Relaxed structures from a DFT study of these cases:
- a 2-atom Sn cluster on TiN(111), with a full layer of NH in the places of the next N
- a single Sn adatom on TiN(111), with a full layer of NH in the places of the next N
- a 3-atom Sn cluster on TiN(111), with a full layer of NH in the places of the next N
- a 4-atom Sn cluster on TiN(111), with a full layer of NH in the places of the next N

They can include metastable forms and reference structures, such as a clean host or a free molecule. Learned potentials proposed many of the starting structures, and made any amorphous part.

A slab (H12N48O12Sn3Ti48, net moment 1.5 μB), relaxed in RPBE with the first 48 atoms held:
123
Lattice="10.3475 0 0 -5.1737 8.9612 0 0 0 28.9" pbc="T T F"
O 1.725 0 2
O 6.898 0 2
O -0.862 1.494 2
O 4.311 1.494 2
O 1.725 2.987 2
O 6.898 2.987 2
O -0.862 4.481 2
O 4.311 4.481 2
O -3.449 5.974 2
O 1.725 5.974 2
O -0.862 7.468 2
O 4.311 7.468 2
Ti 3.449 0 2.95
Ti 8.623 0 2.95
Ti 0.862 1.494 2.95
Ti 6.036 1.494 2.95
Ti -1.725 2.987 2.95
Ti 3.449 2.987 2.95
Ti 0.862 4.481 2.95
Ti 6.036 4.481 2.95
Ti -1.725 5.974 2.95
Ti 3.449 5.974 2.95
Ti -4.312 7.468 2.95
Ti 0.862 7.468 2.95
N 0 0 4.17
N 5.174 0 4.17
N 2.587 1.494 4.17
N 7.761 1.494 4.17
N 0 2.987 4.17
N 5.174 2.987 4.17
N -2.587 4.481 4.17
N 2.587 4.481 4.17
N 0 5.974 4.17
N 5.174 5.974 4.17
N -2.587 7.468 4.17
N 2.587 7.468 4.17
Ti 1.725 0 5.389
Ti 6.898 0 5.389
Ti -0.862 1.494 5.389
Ti 4.311 1.494 5.389
Ti 1.725 2.987 5.389
Ti 6.898 2.987 5.389
Ti -0.862 4.481 5.389
Ti 4.311 4.481 5.389
Ti -3.449 5.974 5.389
Ti 1.725 5.974 5.389
Ti -0.862 7.468 5.389
Ti 4.311 7.468 5.389
N 3.449 0 6.639
N 8.623 0.001 6.639
N 0.863 1.494 6.639
N 6.036 1.494 6.639
N -1.725 2.988 6.639
N 3.45 2.987 6.639
N 0.862 4.481 6.638
N 6.036 4.481 6.64
N -1.725 5.974 6.639
N 3.449 5.974 6.638
N -4.312 7.468 6.64
N 0.862 7.468 6.638
Ti 0 0.002 7.88
Ti 5.174 0 7.878
Ti 2.588 1.492 7.879
Ti 7.762 1.495 7.88
Ti 0.001 2.988 7.877
Ti 5.174 2.986 7.88
Ti 2.587 4.48 7.877
Ti 7.759 4.481 7.88
Ti -0.001 5.974 7.876
Ti 5.172 5.974 7.879
Ti -2.588 7.467 7.88
Ti 2.588 7.469 7.877
N 1.725 0 9.122
N 6.898 0.001 9.12
N -0.863 1.493 9.122
N 4.311 1.494 9.122
N 1.725 2.986 9.119
N 6.898 2.988 9.123
N -0.863 4.481 9.119
N 4.313 4.481 9.121
N -3.448 5.974 9.123
N 1.725 5.975 9.115
N -0.863 7.468 9.12
N 4.312 7.468 9.121
Ti 3.45 0.004 10.377
Ti 0.86 1.494 10.377
Ti 6.034 1.495 10.378
Ti -1.724 2.985 10.376
Ti 3.446 2.992 10.378
Ti 0.862 4.481 10.368
Ti 6.04 4.482 10.381
Ti -1.718 5.975 10.38
Ti 3.448 5.973 10.374
Ti -4.31 7.467 10.378
Ti 0.861 7.467 10.372
Ti 3.446 8.956 10.38
N 0 -0.001 11.468
N 5.173 0.001 11.466
N 2.586 1.496 11.468
N 7.76 1.492 11.468
N 0 2.987 11.465
N 5.173 2.988 11.469
N -2.584 4.481 11.469
N 2.585 4.482 11.463
N 0.002 5.974 11.462
N 5.175 5.975 11.468
N -2.586 7.469 11.467
N 2.585 7.466 11.466
H 10.342 0.001 12.489
H 2.584 1.507 12.489
H 7.761 1.488 12.489
H 0.008 3.006 12.487
H 5.162 2.993 12.489
H -2.559 4.488 12.491
H 2.546 4.503 12.486
H 0.055 5.965 12.486
H 5.152 5.976 12.489
H 2.556 7.433 12.488
H -2.576 7.462 12.488
H 0.01 8.945 12.488
Sn 0.498 4.494 15.566
Sn 3.037 5.815 15.607
Sn 0.512 7.353 15.614

A slab (H12N48O12Sn3Ti48, net moment 1.1 μB), relaxed in PBEsol with the first 48 atoms held:
123
Lattice="10.3475 0 0 -5.1737 8.9612 0 0 0 28.9" pbc="T T F"
O 1.725 0 2
O 6.898 0 2
O -0.862 1.494 2
O 4.311 1.494 2
O 1.725 2.987 2
O 6.898 2.987 2
O -0.862 4.481 2
O 4.311 4.481 2
O -3.449 5.974 2
O 1.725 5.974 2
O -0.862 7.468 2
O 4.311 7.468 2
Ti 3.449 0 2.95
Ti 8.623 0 2.95
Ti 0.862 1.494 2.95
Ti 6.036 1.494 2.95
Ti -1.725 2.987 2.95
Ti 3.449 2.987 2.95
Ti 0.862 4.481 2.95
Ti 6.036 4.481 2.95
Ti -1.725 5.974 2.95
Ti 3.449 5.974 2.95
Ti -4.312 7.468 2.95
Ti 0.862 7.468 2.95
N 0 0 4.17
N 5.174 0 4.17
N 2.587 1.494 4.17
N 7.761 1.494 4.17
N 0 2.987 4.17
N 5.174 2.987 4.17
N -2.587 4.481 4.17
N 2.587 4.481 4.17
N 0 5.974 4.17
N 5.174 5.974 4.17
N -2.587 7.468 4.17
N 2.587 7.468 4.17
Ti 1.725 0 5.389
Ti 6.898 0 5.389
Ti -0.862 1.494 5.389
Ti 4.311 1.494 5.389
Ti 1.725 2.987 5.389
Ti 6.898 2.987 5.389
Ti -0.862 4.481 5.389
Ti 4.311 4.481 5.389
Ti -3.449 5.974 5.389
Ti 1.725 5.974 5.389
Ti -0.862 7.468 5.389
Ti 4.311 7.468 5.389
N 3.449 0 6.592
N 8.623 0.001 6.591
N 0.863 1.494 6.592
N 6.037 1.494 6.592
N -1.724 2.988 6.592
N 3.45 2.986 6.592
N 0.863 4.481 6.59
N 6.036 4.48 6.592
N -1.726 5.975 6.591
N 3.449 5.974 6.59
N 0.862 7.468 6.59
N 6.035 7.468 6.592
Ti 0 0.003 7.798
Ti 5.173 0 7.795
Ti 2.588 1.491 7.799
Ti 7.763 1.497 7.798
Ti 0.001 2.988 7.796
Ti 5.176 2.985 7.8
Ti 2.587 4.48 7.794
Ti 7.758 4.481 7.798
Ti 0 5.975 7.793
Ti 5.173 5.973 7.796
Ti -2.591 7.468 7.798
Ti 2.587 7.469 7.794
N 1.724 0.001 9.016
N 6.897 0.002 9.008
N 4.31 1.496 9.014
N 9.485 1.491 9.014
N 1.723 2.985 9.01
N 6.899 2.988 9.016
N -0.862 4.479 9.008
N 4.315 4.481 9.011
N -3.448 5.973 9.014
N 1.725 5.974 9.004
N -0.864 7.472 9.007
N 4.312 7.466 9.008
Ti 3.45 0.004 10.245
Ti 0.858 1.494 10.244
Ti 6.034 1.492 10.239
Ti -1.721 2.985 10.24
Ti 3.446 2.995 10.237
Ti 0.864 4.486 10.235
Ti 6.041 4.484 10.25
Ti -1.716 5.976 10.233
Ti 3.445 5.973 10.234
Ti 0.863 7.464 10.231
Ti 6.036 7.465 10.237
Ti 3.445 8.953 10.237
N 5.174 0 11.302
N 2.586 1.497 11.303
N 7.759 1.49 11.299
N -0.001 2.986 11.302
N 5.173 2.987 11.299
N -2.582 4.482 11.304
N 2.588 4.481 11.292
N -0.002 5.976 11.287
N 5.175 5.976 11.303
N -2.584 7.467 11.298
N 2.586 7.469 11.289
N 5.171 8.956 11.303
H 2.577 1.539 12.328
H 7.765 1.478 12.323
H 0.024 3.03 12.334
H 5.167 2.978 12.323
H -2.503 4.506 12.326
H 2.566 4.503 12.334
H 0.028 6.01 12.329
H 5.13 5.982 12.334
H 2.545 7.416 12.326
H -2.596 7.452 12.322
H 0.024 8.929 12.333
H 5.134 8.924 12.327
Sn 0.835 4.616 14.55
Sn 3.324 5.937 14.668
Sn 0.85 7.42 14.693

A slab (H12N48O12Sn3Ti48, net moment 1.4 μB), relaxed in RPBE with the first 48 atoms held:
123
Lattice="10.3475 0 0 -5.1737 8.9612 0 0 0 28.9" pbc="T T F"
O 1.725 0 2
O 6.898 0 2
O -0.862 1.494 2
O 4.311 1.494 2
O 1.725 2.987 2
O 6.898 2.987 2
O -0.862 4.481 2
O 4.311 4.481 2
O -3.449 5.974 2
O 1.725 5.974 2
O -0.862 7.468 2
O 4.311 7.468 2
Ti 3.449 0 2.95
Ti 8.623 0 2.95
Ti 0.862 1.494 2.95
Ti 6.036 1.494 2.95
Ti -1.725 2.987 2.95
Ti 3.449 2.987 2.95
Ti 0.862 4.481 2.95
Ti 6.036 4.481 2.95
Ti -1.725 5.974 2.95
Ti 3.449 5.974 2.95
Ti -4.312 7.468 2.95
Ti 0.862 7.468 2.95
N 0 0 4.17
N 5.174 0 4.17
N 2.587 1.494 4.17
N 7.761 1.494 4.17
N 0 2.987 4.17
N 5.174 2.987 4.17
N -2.587 4.481 4.17
N 2.587 4.481 4.17
N 0 5.974 4.17
N 5.174 5.974 4.17
N -2.587 7.468 4.17
N 2.587 7.468 4.17
Ti 1.725 0 5.389
Ti 6.898 0 5.389
Ti -0.862 1.494 5.389
Ti 4.311 1.494 5.389
Ti 1.725 2.987 5.389
Ti 6.898 2.987 5.389
Ti -0.862 4.481 5.389
Ti 4.311 4.481 5.389
Ti -3.449 5.974 5.389
Ti 1.725 5.974 5.389
Ti -0.862 7.468 5.389
Ti 4.311 7.468 5.389
N 3.448 0 6.637
N 8.623 0 6.639
N 0.862 1.494 6.64
N 6.036 1.494 6.637
N -1.724 2.988 6.64
N 3.449 2.988 6.639
N 0.863 4.48 6.64
N 6.036 4.481 6.64
N -1.725 5.974 6.639
N 3.45 5.974 6.64
N -4.312 7.468 6.64
N 0.863 7.467 6.637
Ti 5.173 0 7.869
Ti 10.345 0.002 7.881
Ti 2.586 1.493 7.877
Ti 7.758 1.495 7.877
Ti 0.001 2.988 7.882
Ti 5.176 2.985 7.876
Ti -2.585 4.484 7.883
Ti 2.589 4.479 7.88
Ti 0.001 5.975 7.878
Ti 5.174 5.975 7.882
Ti -2.587 7.469 7.878
Ti 2.586 7.467 7.877
N 1.724 0.001 9.12
N 6.899 0.001 9.114
N -0.862 1.494 9.122
N 4.312 1.494 9.114
N 1.724 2.987 9.123
N 6.899 2.988 9.121
N -0.863 4.48 9.124
N 4.311 4.482 9.122
N -3.45 5.973 9.124
N 1.726 5.974 9.12
N -0.863 7.467 9.116
N 4.311 7.467 9.123
Ti 3.456 0 10.364
Ti 0.874 1.493 10.388
Ti 6.033 1.488 10.369
Ti 3.444 2.99 10.373
Ti 8.621 2.978 10.383
Ti 0.856 4.486 10.379
Ti 6.03 4.474 10.384
Ti -1.726 5.971 10.38
Ti 3.442 5.984 10.388
Ti -4.304 7.465 10.379
Ti 0.859 7.474 10.362
Ti 3.453 8.958 10.375
N 0.004 -0.001 11.468
N 5.175 0.002 11.461
N 2.59 1.495 11.466
N 7.76 1.49 11.467
N 0 2.987 11.469
N 5.17 2.985 11.466
N 2.584 4.484 11.467
N 7.759 4.478 11.469
N -0.002 5.976 11.466
N 5.174 5.974 11.469
N -2.584 7.467 11.466
N 2.587 7.471 11.466
H 5.176 0.003 12.489
H 2.661 1.473 12.489
H 7.725 1.45 12.487
H 5.149 2.933 12.487
H 0.01 2.984 12.49
H 2.587 4.473 12.488
H 7.759 4.478 12.489
H 0.013 6.021 12.486
H 5.165 5.981 12.49
H -2.552 7.5 12.486
H 2.527 7.515 12.489
H 5.168 8.957 12.488
Sn 3.956 0.841 15.355
Sn 1.294 8.249 15.356
Sn -0.344 8.411 17.686

A slab (H12N48O12Sn3Ti48, net moment 0.9 μB), relaxed in PBEsol with the first 48 atoms held:
123
Lattice="10.3475 0 0 -5.1737 8.9612 0 0 0 28.9" pbc="T T F"
O 1.725 0 2
O 6.898 0 2
O -0.862 1.494 2
O 4.311 1.494 2
O 1.725 2.987 2
O 6.898 2.987 2
O -0.862 4.481 2
O 4.311 4.481 2
O -3.449 5.974 2
O 1.725 5.974 2
O -0.862 7.468 2
O 4.311 7.468 2
Ti 3.449 0 2.95
Ti 8.623 0 2.95
Ti 0.862 1.494 2.95
Ti 6.036 1.494 2.95
Ti -1.725 2.987 2.95
Ti 3.449 2.987 2.95
Ti 0.862 4.481 2.95
Ti 6.036 4.481 2.95
Ti -1.725 5.974 2.95
Ti 3.449 5.974 2.95
Ti -4.312 7.468 2.95
Ti 0.862 7.468 2.95
N 0 0 4.17
N 5.174 0 4.17
N 2.587 1.494 4.17
N 7.761 1.494 4.17
N 0 2.987 4.17
N 5.174 2.987 4.17
N -2.587 4.481 4.17
N 2.587 4.481 4.17
N 0 5.974 4.17
N 5.174 5.974 4.17
N -2.587 7.468 4.17
N 2.587 7.468 4.17
Ti 1.725 0 5.389
Ti 6.898 0 5.389
Ti -0.862 1.494 5.389
Ti 4.311 1.494 5.389
Ti 1.725 2.987 5.389
Ti 6.898 2.987 5.389
Ti -0.862 4.481 5.389
Ti 4.311 4.481 5.389
Ti -3.449 5.974 5.389
Ti 1.725 5.974 5.389
Ti -0.862 7.468 5.389
Ti 4.311 7.468 5.389
N 3.447 0 6.589
N 8.623 0 6.591
N 0.861 1.494 6.592
N 6.036 1.494 6.589
N -1.724 2.988 6.593
N 3.449 2.987 6.591
N 0.863 4.481 6.592
N 6.037 4.481 6.593
N -1.725 5.974 6.592
N 3.45 5.974 6.592
N -4.312 7.468 6.592
N 0.863 7.466 6.589
Ti 5.173 0 7.785
Ti 10.345 0.002 7.8
Ti 2.585 1.493 7.795
Ti 7.759 1.496 7.795
Ti 0 2.989 7.802
Ti 5.177 2.986 7.795
Ti -2.585 4.484 7.804
Ti 2.589 4.48 7.799
Ti 0 5.974 7.798
Ti 5.175 5.975 7.802
Ti -2.587 7.468 7.798
Ti 2.587 7.466 7.794
N 1.724 0 9.012
N 6.901 0.001 9
N -0.86 1.494 9.015
N 4.311 1.496 9
N 1.723 2.989 9.014
N 6.899 2.988 9.014
N -0.864 4.478 9.019
N 4.31 4.483 9.014
N 1.725 5.974 9.011
N 6.897 5.971 9.019
N -0.864 7.465 9.004
N 4.314 7.467 9.014
Ti 3.459 0.001 10.222
Ti 6.031 1.486 10.226
Ti 3.443 2.989 10.233
Ti 8.62 2.975 10.248
Ti 0.855 4.487 10.241
Ti 6.027 4.471 10.249
Ti -1.726 5.971 10.243
Ti -4.302 7.464 10.242
Ti 0.858 7.477 10.22
Ti 3.453 8.956 10.235
Ti 0.877 1.492 10.25
Ti 3.44 5.987 10.25
N 5.176 0.005 11.287
N 2.593 1.496 11.294
N 7.757 1.485 11.301
N 0 2.987 11.304
N 5.168 2.98 11.301
N 2.584 4.483 11.3
N 7.759 4.477 11.304
N 0 5.979 11.301
N 5.173 5.974 11.304
N -2.583 7.47 11.301
N 2.585 7.474 11.293
N -5.17 8.96 11.301
H 5.185 0.018 12.338
H 7.692 1.411 12.325
H 2.71 1.469 12.328
H 5.127 2.883 12.325
H 0.016 2.981 12.328
H 2.59 4.47 12.325
H 7.759 4.477 12.328
H 5.158 5.983 12.328
H 0.024 6.055 12.325
H -2.526 7.524 12.325
H 2.495 7.548 12.328
H 5.164 8.958 12.325
Sn 3.99 0.854 14.584
Sn 1.276 8.263 14.586
Sn -0.326 8.452 16.852

A slab (H12N48O12Sn4Ti48, net moment 0.5 μB), relaxed in r2SCAN+rVV10 with the first 48 atoms held:
124
Lattice="10.3475 0 0 -5.1737 8.9612 0 0 0 28.9" pbc="T T F"
O 1.725 0 2
O 6.898 0 2
O -0.862 1.494 2
O 4.311 1.494 2
O 1.725 2.987 2
O 6.898 2.987 2
O -0.862 4.481 2
O 4.311 4.481 2
O -3.449 5.974 2
O 1.725 5.974 2
O -0.862 7.468 2
O 4.311 7.468 2
Ti 3.449 0 2.95
Ti 8.623 0 2.95
Ti 0.862 1.494 2.95
Ti 6.036 1.494 2.95
Ti -1.725 2.987 2.95
Ti 3.449 2.987 2.95
Ti 0.862 4.481 2.95
Ti 6.036 4.481 2.95
Ti -1.725 5.974 2.95
Ti 3.449 5.974 2.95
Ti -4.312 7.468 2.95
Ti 0.862 7.468 2.95
N 0 0 4.17
N 5.174 0 4.17
N 2.587 1.494 4.17
N 7.761 1.494 4.17
N 0 2.987 4.17
N 5.174 2.987 4.17
N -2.587 4.481 4.17
N 2.587 4.481 4.17
N 0 5.974 4.17
N 5.174 5.974 4.17
N -2.587 7.468 4.17
N 2.587 7.468 4.17
Ti 1.725 0 5.389
Ti 6.898 0 5.389
Ti -0.862 1.494 5.389
Ti 4.311 1.494 5.389
Ti 1.725 2.987 5.389
Ti 6.898 2.987 5.389
Ti -0.862 4.481 5.389
Ti 4.311 4.481 5.389
Ti -3.449 5.974 5.389
Ti 1.725 5.974 5.389
Ti -0.862 7.468 5.389
Ti 4.311 7.468 5.389
N 3.449 0 6.605
N 8.622 0 6.605
N 0.862 1.494 6.604
N 6.035 1.494 6.605
N -1.725 2.987 6.605
N 3.449 2.988 6.605
N 0.863 4.481 6.606
N 6.037 4.481 6.606
N -1.724 5.974 6.607
N 3.45 5.975 6.607
N -4.311 7.468 6.606
N 0.863 7.467 6.606
Ti 2.586 1.494 7.817
Ti 7.757 1.494 7.819
Ti -0.001 2.989 7.819
Ti 5.174 2.989 7.819
Ti -2.587 4.479 7.822
Ti 2.588 4.482 7.821
Ti 0.002 5.974 7.823
Ti 5.176 5.974 7.822
Ti -2.585 7.467 7.822
Ti 2.587 7.47 7.821
Ti 0 8.96 7.82
Ti 5.172 8.96 7.819
N -0.863 1.494 9.04
N 4.314 1.494 9.04
N 1.724 2.991 9.04
N 6.899 2.989 9.045
N -0.863 4.484 9.046
N 4.313 4.482 9.046
N 1.724 5.976 9.048
N 6.898 5.973 9.048
N -0.861 7.467 9.047
N 4.311 7.466 9.045
N -3.449 8.958 9.041
N 1.724 8.96 9.045
Ti 3.449 0.003 10.278
Ti 8.624 0.003 10.281
Ti 0.865 1.494 10.275
Ti 6.038 1.494 10.282
Ti -1.723 2.985 10.28
Ti 3.45 2.986 10.276
Ti 0.862 4.477 10.289
Ti 6.034 4.479 10.292
Ti -1.727 5.975 10.287
Ti 3.447 5.974 10.285
Ti -4.313 7.473 10.288
Ti 0.859 7.471 10.291
N 0 0.003 11.338
N 5.173 0.003 11.346
N 2.591 1.495 11.323
N 7.764 1.494 11.343
N 0.001 2.987 11.337
N 5.173 2.986 11.345
N -2.586 4.481 11.348
N 2.588 4.479 11.342
N 0 5.974 11.349
N 5.173 5.976 11.348
N -2.587 7.471 11.344
N 2.587 7.469 11.346
H 2.568 1.502 12.348
H -0.008 0.023 12.361
H 5.147 0.039 12.365
H 7.773 1.491 12.364
H -0.006 2.946 12.359
H 5.156 2.943 12.364
H 2.601 4.456 12.361
H 7.769 4.455 12.363
H 0.002 5.962 12.365
H 5.176 5.986 12.364
H -2.581 7.489 12.362
H 2.593 7.488 12.361
Sn 4.045 1.619 14.821
Sn 1.659 0.084 14.865
Sn -0.811 1.484 14.857
Sn 1.575 3.014 14.874

A slab (H12N48O12Sn4Ti48, net moment 0.5 μB), relaxed in r2SCAN+rVV10 with the first 48 atoms held:
124
Lattice="10.3475 0 0 -5.1737 8.9612 0 0 0 28.9" pbc="T T F"
O 1.725 0 2
O 6.898 0 2
O -0.862 1.494 2
O 4.311 1.494 2
O 1.725 2.987 2
O 6.898 2.987 2
O -0.862 4.481 2
O 4.311 4.481 2
O -3.449 5.974 2
O 1.725 5.974 2
O -0.862 7.468 2
O 4.311 7.468 2
Ti 3.449 0 2.95
Ti 8.623 0 2.95
Ti 0.862 1.494 2.95
Ti 6.036 1.494 2.95
Ti -1.725 2.987 2.95
Ti 3.449 2.987 2.95
Ti 0.862 4.481 2.95
Ti 6.036 4.481 2.95
Ti -1.725 5.974 2.95
Ti 3.449 5.974 2.95
Ti -4.312 7.468 2.95
Ti 0.862 7.468 2.95
N 0 0 4.17
N 5.174 0 4.17
N 2.587 1.494 4.17
N 7.761 1.494 4.17
N 0 2.987 4.17
N 5.174 2.987 4.17
N -2.587 4.481 4.17
N 2.587 4.481 4.17
N 0 5.974 4.17
N 5.174 5.974 4.17
N -2.587 7.468 4.17
N 2.587 7.468 4.17
Ti 1.725 0 5.389
Ti 6.898 0 5.389
Ti -0.862 1.494 5.389
Ti 4.311 1.494 5.389
Ti 1.725 2.987 5.389
Ti 6.898 2.987 5.389
Ti -0.862 4.481 5.389
Ti 4.311 4.481 5.389
Ti -3.449 5.974 5.389
Ti 1.725 5.974 5.389
Ti -0.862 7.468 5.389
Ti 4.311 7.468 5.389
N 3.449 0 6.605
N 8.622 0 6.605
N 0.863 1.494 6.606
N 6.036 1.494 6.606
N -1.724 2.987 6.607
N 3.449 2.988 6.607
N 0.862 4.48 6.606
N 6.036 4.481 6.606
N -1.725 5.974 6.605
N 3.449 5.975 6.605
N -4.312 7.468 6.604
N 0.861 7.468 6.605
Ti -0.001 0.001 7.819
Ti 5.173 0.002 7.82
Ti 2.588 1.494 7.822
Ti 7.76 1.49 7.821
Ti 0.002 2.987 7.822
Ti 5.176 2.987 7.822
Ti -2.586 4.479 7.822
Ti 2.587 4.484 7.821
Ti -0.001 5.972 7.819
Ti 5.172 5.973 7.819
Ti -2.589 7.468 7.818
Ti 2.583 7.468 7.818
N 1.725 0.003 9.04
N 6.897 0.002 9.044
N -0.864 1.496 9.044
N 4.312 1.495 9.047
N 1.723 2.988 9.047
N 6.897 2.986 9.048
N -0.861 4.479 9.047
N 4.31 4.478 9.045
N 1.724 5.972 9.044
N 6.898 5.97 9.041
N -0.86 7.468 9.04
N 4.31 7.468 9.04
Ti 0.86 1.487 10.285
Ti 6.034 1.491 10.291
Ti 3.447 2.986 10.285
Ti 8.621 2.986 10.285
Ti 0.858 4.482 10.292
Ti 6.035 4.486 10.288
Ti -1.725 5.976 10.277
Ti 3.449 5.976 10.279
Ti -4.309 7.467 10.276
Ti 0.864 7.467 10.28
Ti -1.725 8.959 10.277
Ti 3.45 8.958 10.278
N 10.346 -0.001 11.337
N 2.586 1.491 11.343
N 7.761 1.492 11.348
N -0.001 2.985 11.348
N 5.172 2.989 11.349
N -2.587 4.483 11.343
N 2.586 4.482 11.347
N -0.002 5.976 11.346
N 5.173 5.975 11.338
N -2.583 7.467 11.325
N 2.59 7.468 11.342
N -0.002 8.959 11.347
H 2.596 1.477 12.362
H 7.774 1.466 12.364
H 0.007 2.961 12.364
H 5.178 3.004 12.365
H -2.574 4.49 12.361
H 2.596 4.498 12.363
H -0.009 6.011 12.366
H 5.161 5.998 12.36
H -2.605 7.46 12.35
H 2.587 7.466 12.364
H -0.01 8.93 12.365
H 5.166 8.943 12.36
Sn -1.247 7.339 14.826
Sn 4.256 7.555 14.786
Sn -3.603 8.921 14.836
Sn 6.615 5.979 14.853

A slab (H12N48O12Sn4Ti48), relaxed in r2SCAN+rVV10 with the first 48 atoms held:
124
Lattice="10.3475 0 0 -5.1737 8.9612 0 0 0 28.9" pbc="T T F"
O 1.725 0 2
O 6.898 0 2
O -0.862 1.494 2
O 4.311 1.494 2
O 1.725 2.987 2
O 6.898 2.987 2
O -0.862 4.481 2
O 4.311 4.481 2
O -3.449 5.974 2
O 1.725 5.974 2
O -0.862 7.468 2
O 4.311 7.468 2
Ti 3.449 0 2.95
Ti 8.623 0 2.95
Ti 0.862 1.494 2.95
Ti 6.036 1.494 2.95
Ti -1.725 2.987 2.95
Ti 3.449 2.987 2.95
Ti 0.862 4.481 2.95
Ti 6.036 4.481 2.95
Ti -1.725 5.974 2.95
Ti 3.449 5.974 2.95
Ti -4.312 7.468 2.95
Ti 0.862 7.468 2.95
N 0 0 4.17
N 5.174 0 4.17
N 2.587 1.494 4.17
N 7.761 1.494 4.17
N 0 2.987 4.17
N 5.174 2.987 4.17
N -2.587 4.481 4.17
N 2.587 4.481 4.17
N 0 5.974 4.17
N 5.174 5.974 4.17
N -2.587 7.468 4.17
N 2.587 7.468 4.17
Ti 1.725 0 5.389
Ti 6.898 0 5.389
Ti -0.862 1.494 5.389
Ti 4.311 1.494 5.389
Ti 1.725 2.987 5.389
Ti 6.898 2.987 5.389
Ti -0.862 4.481 5.389
Ti 4.311 4.481 5.389
Ti -3.449 5.974 5.389
Ti 1.725 5.974 5.389
Ti -0.862 7.468 5.389
Ti 4.311 7.468 5.389
N 8.627 -0.001 6.607
N 0.859 1.494 6.604
N 6.036 1.492 6.601
N -1.725 2.99 6.606
N 3.448 2.987 6.601
N 0.86 4.484 6.607
N 6.035 4.48 6.608
N -1.725 5.975 6.608
N 3.451 5.975 6.606
N -4.31 7.468 6.608
N 0.864 7.465 6.604
N -1.726 8.958 6.604
Ti 0.005 0.002 7.834
Ti 2.58 1.494 7.814
Ti 7.759 1.494 7.811
Ti -0.002 2.989 7.821
Ti 5.168 2.976 7.818
Ti -2.586 4.486 7.831
Ti 2.588 4.479 7.811
Ti -0.001 5.98 7.834
Ti 5.178 5.978 7.831
Ti -2.589 7.464 7.832
Ti 2.589 7.467 7.821
Ti 0.004 8.956 7.814
N 6.902 0 9.042
N -0.862 1.494 9.046
N 4.311 1.493 9.029
N 1.723 2.99 9.042
N 6.899 2.985 9.038
N 4.309 4.48 9.038
N 1.725 5.975 9.046
N -0.862 7.462 9.046
N -3.455 8.959 9.046
N -0.864 4.487 9.053
N -3.446 5.98 9.065
N 4.317 7.469 9.053
Ti 3.47 0.035 10.199
Ti 0.879 1.489 10.288
Ti 6.043 1.5 10.271
Ti -1.715 2.976 10.274
Ti 3.452 2.996 10.272
Ti 0.857 4.483 10.286
Ti 6.036 4.481 10.273
Ti -1.722 5.968 10.308
Ti 3.434 5.977 10.274
Ti 0.849 7.48 10.288
Ti 6.029 7.467 10.307
Ti 3.454 8.958 10.285
N 5.165 0.006 11.328
N 2.596 1.488 11.328
N 7.759 1.495 11.346
N 0.004 2.984 11.346
N 5.173 2.986 11.341
N 2.588 4.479 11.346
N 7.758 4.463 11.335
N 5.159 5.963 11.335
N 2.582 7.47 11.346
N 0 0.005 11.353
N 0.005 5.976 11.353
N -2.617 7.417 11.509
H -2.19 8.174 12.07
H 5.183 0.126 12.343
H 2.691 1.565 12.344
H 7.736 4.359 12.349
H 5.082 5.893 12.349
H 0.022 0.027 12.372
H 7.746 1.481 12.362
H 0.02 2.962 12.362
H 5.173 2.985 12.36
H 2.584 4.462 12.362
H 0.013 6.008 12.372
H 2.555 7.474 12.362
Sn -3.05 6.657 13.684
Sn 2.002 0.445 14.703
Sn -0.617 7.942 14.703
Sn 4.426 1.714 15.287
